Relaxed point defects in MoTi2B4C (R3m)

Each is one defect in a periodic cell, named by the atoms that it adds and removes. Nearby atoms may have rearranged, and its site needn't be the most stable one. Unless it was free, the lattice is the bulk crystal's, which may come from another functional.

One interstitial H atom (B36C9HMo9Ti18), relaxed in r2SCAN with the lattice free:
73
Lattice="0 5.2357 -0.0002 -4.5343 -7.8536 0.0003 0 -1.7462 27.2123" pbc="T T T"
Mo -3.019 -0.001 0.012
Mo -0.001 -0.001 0.012
Mo -1.51 2.612 0.012
B -4.533 -6.111 1.601
B -4.533 -4.366 1.649
B -3.021 -3.494 1.601
B -3.021 -1.748 1.649
B -1.51 -0.875 1.601
B -1.51 0.87 1.657
Ti -4.533 -7.857 3.194
Ti -3.022 -5.239 3.193
Ti -1.51 -2.62 3.193
B -4.533 -6.111 4.814
B -4.533 -4.366 4.829
B -3.021 -3.494 4.814
B -3.021 -1.748 4.829
B -1.51 -0.876 4.814
B -1.51 0.87 4.83
Ti -4.533 -7.857 6.423
Ti -3.021 -5.239 6.423
Ti -1.51 -2.621 6.423
B -4.533 -6.112 8.037
B -4.533 -4.366 8.043
B -3.021 -3.494 8.037
B -3.021 -1.748 8.042
B -1.51 -0.876 8.037
B -1.51 0.87 8.042
Ti -4.533 -7.857 9.65
Ti -3.021 -5.239 9.65
Ti -1.51 -2.621 9.65
B -4.533 -6.112 11.255
B -4.533 -4.366 11.261
B -3.021 -3.494 11.255
B -3.021 -1.749 11.261
B -1.51 -0.876 11.255
B -1.51 0.869 11.261
Ti -4.533 -7.857 12.873
Ti -3.021 -5.239 12.873
Ti -1.51 -2.621 12.873
B -4.533 -6.112 14.467
B -4.533 -4.367 14.482
B -3.021 -3.494 14.467
B -3.021 -1.749 14.481
B -1.51 -0.876 14.467
B -1.51 0.869 14.481
Ti -4.533 -7.857 16.108
Ti -3.022 -5.24 16.108
Ti -1.51 -2.622 16.108
B -4.533 -6.112 17.624
B -3.021 -3.494 17.624
B -1.51 -0.876 17.624
B -4.533 -4.367 17.676
B -3.021 -1.749 17.676
B -1.51 0.869 17.676
Mo -4.532 -7.857 19.335
Mo -3.022 -5.239 19.335
Mo -1.51 -2.622 19.335
C -4.533 -4.367 20.602
C -3.022 -1.749 20.602
C -1.51 0.869 20.602
Ti -4.533 -6.112 21.846
Ti -3.021 -3.494 21.846
Ti -1.51 -0.877 21.84
C -4.531 -7.856 23.122
C -3.024 -5.238 23.122
C -1.51 -2.624 23.121
Mo -4.511 -4.38 24.426
Mo -3.043 -1.762 24.426
Mo -1.51 0.893 24.426
H -1.51 -0.877 24.725
C -4.506 -7.842 25.853
C -3.048 -5.225 25.853
C -1.51 -2.652 25.853
